Relaxed structures: P6/mmm YCo5(0001) on Fm-3m Au(111)

1 cell of YCo5(0001) on 3 of Au(111), with [2-1-10] along [1-21]; the film is strained by +2.3% and +2.3% in the plane and −2.6% along its normal. The learned potential PET-MAD placed the film on the substrate, for up to three pairs of terminations. DFT then relaxed up to 6 Å on each side of the interface, with the rest of the substrate held and the rest of the film rigid, and the same atoms of each slab alone.

The interface (15 Au, 15 Co and 3 Y atoms), relaxed in r2SCAN+rVV10:
33
Lattice="0 5.0357 0 -4.361 -2.5178 0 0 0 34.56" pbc="T T F"
Au -4.359 -0.842 6.725
Au -2.906 1.676 6.725
Au -1.452 4.194 6.725
Au -2.907 -0.004 9.152
Au -1.454 2.514 9.152
Au 0 5.032 9.152
Au -2.907 -1.679 11.524
Au -1.454 0.839 11.524
Au 0 3.357 11.524
Au -2.868 1.698 13.881
Au -0.017 1.694 13.881
Au -1.448 4.16 13.885
Au -2.902 0.005 16.138
Au -4.349 2.517 16.139
Au -1.46 2.516 17.2
Co -3.67 -1.223 18.37
Co -1.443 -0.047 18.359
Co -3.611 1.271 18.384
Co -4.352 -2.498 20.272
Co -2.883 -0.001 20.274
Y -1.438 2.526 20.261
Co -3.619 -1.252 22.181
Co -1.439 0.009 22.184
Co -3.622 1.265 22.181
Co -4.345 -2.509 24.09
Co -2.892 0.009 24.09
Y -1.438 2.527 24.09
Co -3.618 -1.25 25.985
Co -1.438 0.009 25.985
Co -3.618 1.268 25.985
Co -4.345 -2.509 27.879
Co -2.892 0.009 27.879
Y -1.438 2.527 27.879

The strained slab of P6/mmm YCo5(0001) alone (15 Co and 3 Y atoms), relaxed in r2SCAN+rVV10:
18
Lattice="0 5.0357 0 -4.361 -2.5178 0 0 0 23.04" pbc="T T F"
Co -1.444 0.005 6.751
Co -3.624 1.264 6.752
Co -3.625 -1.254 6.907
Co -2.871 0.103 8.64
Y -1.444 2.523 8.622
Co -0.017 4.943 8.64
Co -3.624 -1.254 10.518
Co -1.444 0.005 10.569
Co -3.624 1.264 10.571
Co -2.897 0.005 12.467
Co -4.351 2.523 12.467
Y -1.444 2.523 12.467
Co -3.624 -1.254 14.361
Co -1.444 0.005 14.361
Co -3.624 1.264 14.361
Co -2.897 0.005 16.256
Co -4.351 2.523 16.256
Y -1.444 2.523 16.256

The interface (15 Au, 15 Co and 3 Y atoms), relaxed in r2SCAN+rVV10:
33
Lattice="0 5.0357 0 -4.361 -2.5178 0 0 0 34.56" pbc="T T F"
Au -4.359 -0.842 6.617
Au -2.906 1.676 6.617
Au -1.452 4.194 6.617
Au -2.907 -0.004 9.045
Au -1.454 2.514 9.045
Au 0 5.032 9.045
Au -2.907 -1.679 11.416
Au -1.454 0.839 11.416
Au 0 3.357 11.416
Au -4.345 -0.846 13.797
Au -2.904 1.683 13.789
Au -1.459 4.192 13.792
Au -2.916 0.029 16.225
Au -0.024 -0.007 16.209
Au -1.446 2.512 16.198
Co -1.448 0.864 18.344
Co -0.066 3.366 18.351
Y -2.93 -1.666 18.651
Co -0.754 2.108 20.249
Co -0.752 -0.405 20.25
Co -2.94 0.855 20.279
Y -2.933 -1.665 22.242
Co -1.419 0.863 22.174
Co -0.085 3.364 22.177
Co -0.753 -0.406 24.096
Co -2.933 0.853 24.096
Co -0.753 2.112 24.096
Y -2.933 -1.665 25.99
Co -1.48 0.853 25.99
Co -0.026 3.37 25.99
Co -0.753 -0.406 27.884
Co -2.933 0.853 27.884
Co -0.753 2.112 27.884

The strained slab of P6/mmm YCo5(0001) alone (15 Co and 3 Y atoms), relaxed in r2SCAN+rVV10:
18
Lattice="0 5.0357 0 -4.361 -2.5178 0 0 0 23.04" pbc="T T F"
Y -2.926 -1.663 6.827
Co -4.353 0.86 6.82
Co -1.499 0.85 6.82
Co -0.746 -0.404 8.641
Co -2.926 0.855 8.644
Co -0.746 2.114 8.625
Co -1.476 0.885 10.549
Co -0.016 3.343 10.549
Y -2.926 -1.663 10.566
Co -0.746 -0.404 12.467
Co -2.927 0.855 12.467
Co -0.746 2.114 12.467
Y -2.927 -1.663 14.361
Co -1.473 0.855 14.361
Co -0.019 3.373 14.361
Co -0.746 -0.404 16.256
Co -2.927 0.855 16.256
Co -0.746 2.114 16.256
